Relaxed point defects in Zn3Mg4O7 (I4/mmm)

Each is one defect in a periodic cell, named by the atoms that it adds and removes. Nearby atoms may have rearranged, and its site needn't be the most stable one. Unless it was free, the lattice is the bulk crystal's, which may come from another functional.

One interstitial H atom (HMg36O63Zn27, charge +1), loosely relaxed in r2SCAN:
127
Lattice="8.9876 0 0 0 8.9876 0 4.4938 4.4938 14.8034" pbc="T T T"
O 4.508 1.508 0.004
Zn 0.003 3.035 -0.001
Zn 3.033 3.024 0.001
O 1.513 4.502 0.005
O 4.49 4.48 0.008
O 7.485 4.506 0.007
Zn 5.935 5.927 0.016
O 4.514 7.475 0.006
O 7.47 7.463 0.006
Zn 3.047 8.979 0
H 7.996 8.016 0.6
O 8.919 8.913 1.99
Mg 1.523 1.518 2.133
Mg 4.502 1.494 2.134
Mg 7.488 1.464 2.107
O 3.012 2.994 2.142
O 6.002 2.979 2.116
O 8.992 2.972 2.108
Mg 1.507 4.481 2.134
Mg 4.488 4.482 2.139
Mg 7.491 4.469 2.129
O 2.981 5.993 2.116
O 5.98 5.971 2.133
O 8.967 5.981 2.116
Mg 1.476 7.487 2.108
Mg 4.474 7.48 2.13
O 5.993 8.946 2.115
O 2.983 8.99 2.109
Mg 7.422 7.403 2.323
O 1.484 1.476 4.22
O 4.498 1.489 4.237
O 7.506 1.464 4.221
O 1.498 4.487 4.237
O 4.498 4.484 4.244
O 7.493 4.481 4.236
O 1.476 7.496 4.221
O 4.49 7.483 4.238
Zn 3.003 2.992 4.259
Zn 5.999 2.98 4.252
Zn 8.986 2.984 4.251
Zn 2.994 5.985 4.251
Zn 5.971 5.959 4.292
Zn 9.001 5.965 4.275
O 7.49 7.478 4.296
Zn 2.995 8.983 4.253
Zn 5.976 8.988 4.273
Zn 8.99 8.98 4.28
Mg 4.494 4.485 6.349
Mg 7.494 4.484 6.348
Mg 10.49 4.487 6.346
Mg 4.492 7.487 6.348
Mg 10.488 7.486 6.345
Mg 4.495 10.482 6.345
Mg 7.494 10.479 6.344
Mg 10.489 10.481 6.342
O 2.997 2.989 6.365
O 5.998 2.987 6.365
O 8.991 2.988 6.365
O 2.996 5.989 6.365
O 5.992 5.984 6.381
O 8.992 5.984 6.377
Mg 7.491 7.485 6.365
O 2.996 8.984 6.366
O 5.992 8.985 6.377
O 8.993 8.983 6.381
O 4.499 4.492 8.436
O 7.498 4.491 8.44
O 10.494 4.492 8.437
O 4.498 7.491 8.439
O 7.498 7.49 8.444
O 10.494 7.489 8.439
O 4.498 10.486 8.436
O 7.497 10.485 8.438
O 10.494 10.486 8.434
Mg 3 2.994 8.466
Mg 6 2.993 8.467
Mg 8.996 2.993 8.466
Mg 3.001 5.993 8.467
Mg 5.998 5.991 8.47
Mg 8.997 5.99 8.469
Mg 3 8.988 8.466
Mg 5.996 8.99 8.469
Mg 8.998 8.99 8.467
Zn 4.508 4.501 10.541
Zn 10.493 4.499 10.55
Zn 7.512 7.505 10.548
Zn 4.503 10.486 10.547
Zn 10.497 10.487 10.549
Zn 7.509 4.497 10.553
O 6.004 5.997 10.563
O 9.005 5.993 10.571
O 11.998 5.993 10.573
Zn 4.502 7.501 10.552
Zn 10.498 7.498 10.553
O 5.999 8.997 10.571
O 9.008 8.999 10.571
O 11.992 8.996 10.575
Zn 7.505 10.488 10.552
O 6.001 11.99 10.572
O 9.005 11.984 10.574
O 11.995 11.988 10.566
Mg 6.043 6.037 12.632
Mg 12.003 11.996 12.632
O 4.517 4.509 12.687
O 7.506 4.505 12.695
O 10.506 4.493 12.699
Mg 9.005 6.005 12.671
Mg 11.993 6.004 12.669
O 4.512 7.498 12.695
O 7.515 7.507 12.668
O 10.501 7.498 12.69
Mg 6.011 8.997 12.673
Mg 9.001 8.994 12.675
Mg 11.994 9 12.681
O 4.5 10.5 12.696
O 7.504 10.494 12.689
O 10.512 10.504 12.716
Mg 6.011 11.984 12.668
Mg 9.007 11.984 12.678
Zn 4.713 4.695 14.688
Zn 10.433 4.536 14.796
O 12.013 5.96 14.787
O 6.08 6.069 14.8
Zn 10.503 7.48 14.8
Zn 4.541 10.433 14.794
Zn 7.489 10.491 14.8
O 5.976 12.003 14.787

One interstitial H atom (HMg36O63Zn27, charge -1), loosely relaxed in r2SCAN:
127
Lattice="8.9876 0 0 0 8.9876 0 4.4938 4.4938 14.8034" pbc="T T T"
O 1.493 1.486 0.002
O 7.492 1.49 0.001
Zn 2.98 2.971 0.004
Zn 6.004 2.975 0.005
Zn 8.987 3.045 0.012
O 7.493 4.47 -0.001
H 8.995 7.819 0.777
Mg 4.494 1.491 2.121
O 3.001 2.998 2.121
O 5.986 2.998 2.121
O 8.987 3.026 2.138
Mg 1.496 4.51 2.123
Mg 4.494 4.488 2.149
Mg 7.491 4.511 2.123
O 3.006 5.979 2.149
O 5.982 5.979 2.149
Mg 1.474 7.528 2.089
Mg 4.496 7.483 2.113
Mg 7.516 7.53 2.084
O 2.987 8.994 2.13
O 6 8.997 2.131
Mg 1.489 1.519 2.171
Mg 7.497 1.521 2.172
O 8.988 5.968 2.162
O 8.985 9.143 2.399
O 4.494 1.498 4.246
Zn 2.994 6.002 4.236
Zn 5.996 6.005 4.236
Zn 8.986 6.009 4.249
O 4.494 7.501 4.247
Zn 2.99 8.992 4.246
Zn 6.004 8.99 4.245
O 1.547 1.558 4.299
O 7.437 1.561 4.3
Zn 3.004 3.012 4.264
Zn 5.98 3.013 4.263
Zn 8.986 3.007 4.258
O 1.499 4.499 4.257
O 4.493 4.488 4.258
O 7.487 4.5 4.257
O 1.516 7.483 4.265
O 7.472 7.482 4.265
Zn 8.988 9.011 4.333
Mg 4.494 4.499 6.348
Mg 7.486 4.499 6.339
Mg 10.488 4.499 6.339
Mg 4.494 7.492 6.335
Mg 7.478 7.485 6.341
Mg 10.497 7.485 6.341
Mg 4.493 10.489 6.341
O 3.005 3.007 6.406
O 5.982 3.007 6.406
O 8.987 3.004 6.396
O 3.001 5.991 6.38
O 5.986 5.991 6.381
O 8.987 5.997 6.382
O 2.998 8.991 6.386
O 5.989 8.991 6.386
O 8.987 8.995 6.381
Mg 7.475 10.504 6.354
Mg 10.499 10.504 6.353
O 4.493 4.499 8.442
O 7.487 4.498 8.435
O 10.487 4.498 8.435
O 4.493 7.487 8.429
O 7.484 7.488 8.423
O 10.488 7.488 8.424
O 4.493 10.483 8.439
O 7.488 10.483 8.436
O 10.486 10.483 8.435
Mg 3 2.999 8.475
Mg 5.986 2.999 8.474
Mg 8.986 3.001 8.468
Mg 2.997 5.992 8.465
Mg 5.988 5.992 8.465
Mg 8.987 5.994 8.463
Mg 3 8.983 8.467
Mg 5.986 8.983 8.466
Mg 8.986 8.98 8.46
Zn 10.476 4.492 10.549
O 8.986 6.002 10.547
Zn 7.483 7.486 10.55
Zn 10.485 7.485 10.549
O 8.987 8.947 10.524
Zn 7.5 10.47 10.541
Zn 10.475 10.469 10.54
O 8.986 11.986 10.541
Zn 4.495 4.491 10.558
Zn 7.497 4.495 10.551
O 5.987 5.992 10.557
O 11.985 5.992 10.557
Zn 4.494 7.489 10.559
O 5.981 8.974 10.556
O 11.991 8.973 10.556
Zn 4.493 10.477 10.559
O 5.985 11.98 10.556
O 11.99 11.981 10.557
O 7.499 4.505 12.633
O 10.476 4.505 12.633
Mg 8.987 8.966 12.634
O 7.518 10.439 12.588
O 10.457 10.44 12.589
O 4.493 4.491 12.679
Mg 6 5.992 12.67
Mg 8.987 5.98 12.675
Mg 11.972 5.993 12.667
O 4.493 7.48 12.675
O 7.49 7.477 12.675
O 10.483 7.478 12.676
Mg 5.993 8.987 12.691
Mg 11.981 8.988 12.691
O 4.494 10.481 12.679
Mg 6.027 11.962 12.659
Mg 8.987 11.965 12.679
Mg 11.949 11.963 12.662
Zn 4.491 4.612 14.738
O 6.262 11.848 14.661
O 11.72 11.855 14.667
O 8.988 5.989 14.797
O 5.988 8.963 14.802
O 8.987 8.971 14.793
Zn 7.549 10.423 14.794
Zn 10.433 10.425 14.795
Zn 4.5 10.633 14.798
O 8.988 12.004 14.8
Zn 7.49 13.446 14.793
Zn 10.481 13.447 14.793

One interstitial H atom (HMg36O63Zn27, atomic moments summing to 0.9 μB), loosely relaxed in r2SCAN:
127
Lattice="8.9876 0 0 0 8.9876 0 4.4938 4.4938 14.8034" pbc="T T T"
Zn 3.039 0.034 0.003
Zn 5.945 0.024 0.001
O 1.494 1.508 0.004
O 4.491 1.517 0.002
O 7.48 1.514 0.004
Zn 2.988 2.996 0.004
Zn 5.991 2.996 0.006
Zn 8.987 2.998 0.008
O 1.499 4.488 0.004
O 4.494 4.482 0.002
O 7.479 4.484 0.004
Zn 3.044 5.968 0.004
Zn 5.947 5.981 0.002
O 4.491 7.494 0.001
H 9.075 7.497 0.399
Mg 1.505 1.506 2.147
Mg 4.492 1.504 2.143
Mg 7.478 1.507 2.148
O 2.997 3 2.127
O 5.987 2.999 2.129
O 8.986 2.998 2.125
Mg 1.504 4.493 2.143
Mg 4.493 4.495 2.141
Mg 7.48 4.491 2.144
O 3.001 5.985 2.146
O 5.986 5.985 2.143
O 8.986 5.967 2.15
Mg 1.505 7.494 2.108
Mg 4.494 7.494 2.127
Mg 7.486 7.494 2.098
O 3 9.001 2.145
O 5.986 9.001 2.143
O 8.986 9.02 2.146
O 1.497 7.493 4.236
O 4.494 7.493 4.248
O 7.491 7.493 4.235
Zn 8.985 8.989 4.25
O 1.5 1.507 4.252
O 4.494 1.507 4.253
O 7.487 1.507 4.253
Zn 2.999 3.001 4.262
Zn 5.988 3 4.263
Zn 8.986 3 4.258
O 1.5 4.49 4.252
O 4.495 4.491 4.253
O 7.487 4.49 4.252
Zn 2.999 5.994 4.255
Zn 5.991 5.998 4.252
Zn 8.986 5.996 4.254
Zn 2.998 8.988 4.254
Zn 5.992 8.986 4.252
Mg 4.494 4.497 6.347
Mg 7.488 4.496 6.344
Mg 10.486 4.497 6.343
Mg 4.494 7.493 6.34
Mg 7.489 7.492 6.335
Mg 10.487 7.492 6.334
Mg 4.494 10.489 6.344
Mg 7.488 10.49 6.342
Mg 10.486 10.49 6.342
O 2.996 3 6.385
O 5.991 2.999 6.386
O 8.987 2.999 6.384
O 2.996 5.994 6.378
O 5.992 5.995 6.377
O 8.987 5.994 6.378
O 2.996 8.991 6.377
O 5.992 8.99 6.377
O 8.987 8.991 6.374
O 4.494 4.498 8.438
O 7.488 4.498 8.438
O 10.486 4.497 8.437
O 4.494 7.493 8.432
O 7.487 7.493 8.43
O 10.487 7.493 8.429
O 4.494 10.487 8.436
O 7.488 10.487 8.438
O 10.486 10.488 8.437
Mg 2.997 2.998 8.473
Mg 5.99 2.998 8.474
Mg 8.987 2.998 8.47
Mg 2.996 5.995 8.47
Mg 5.99 5.995 8.469
Mg 8.987 5.996 8.467
Mg 2.997 8.99 8.468
Mg 5.99 8.99 8.469
Mg 8.987 8.989 8.464
Zn 7.488 7.493 10.55
Zn 10.482 7.495 10.547
Zn 4.493 4.494 10.559
Zn 7.492 4.498 10.555
Zn 10.481 4.496 10.553
O 5.985 5.996 10.568
O 8.986 6.005 10.557
O 11.987 5.996 10.566
Zn 4.494 7.494 10.555
O 5.986 8.989 10.568
O 8.986 8.979 10.556
O 11.987 8.989 10.567
Zn 4.494 10.489 10.559
Zn 7.495 10.485 10.556
Zn 10.479 10.486 10.553
O 5.984 11.986 10.574
O 8.986 11.986 10.56
O 11.99 11.985 10.574
O 4.493 4.496 12.709
O 7.498 4.513 12.658
O 10.474 4.513 12.656
Mg 5.999 5.997 12.672
Mg 8.987 6.001 12.666
Mg 11.97 5.998 12.669
O 4.492 7.492 12.687
O 7.487 7.492 12.681
O 10.484 7.493 12.679
Mg 6 8.988 12.674
Mg 8.987 8.984 12.669
Mg 11.971 8.987 12.671
O 4.493 10.489 12.707
O 7.5 10.472 12.658
O 10.473 10.472 12.656
Mg 6.009 11.986 12.69
Mg 8.986 11.987 12.68
Mg 11.964 11.986 12.692
Zn 13.461 4.616 14.794
Zn 13.465 10.365 14.792
O 6.237 11.986 14.768
O 11.76 11.99 14.769
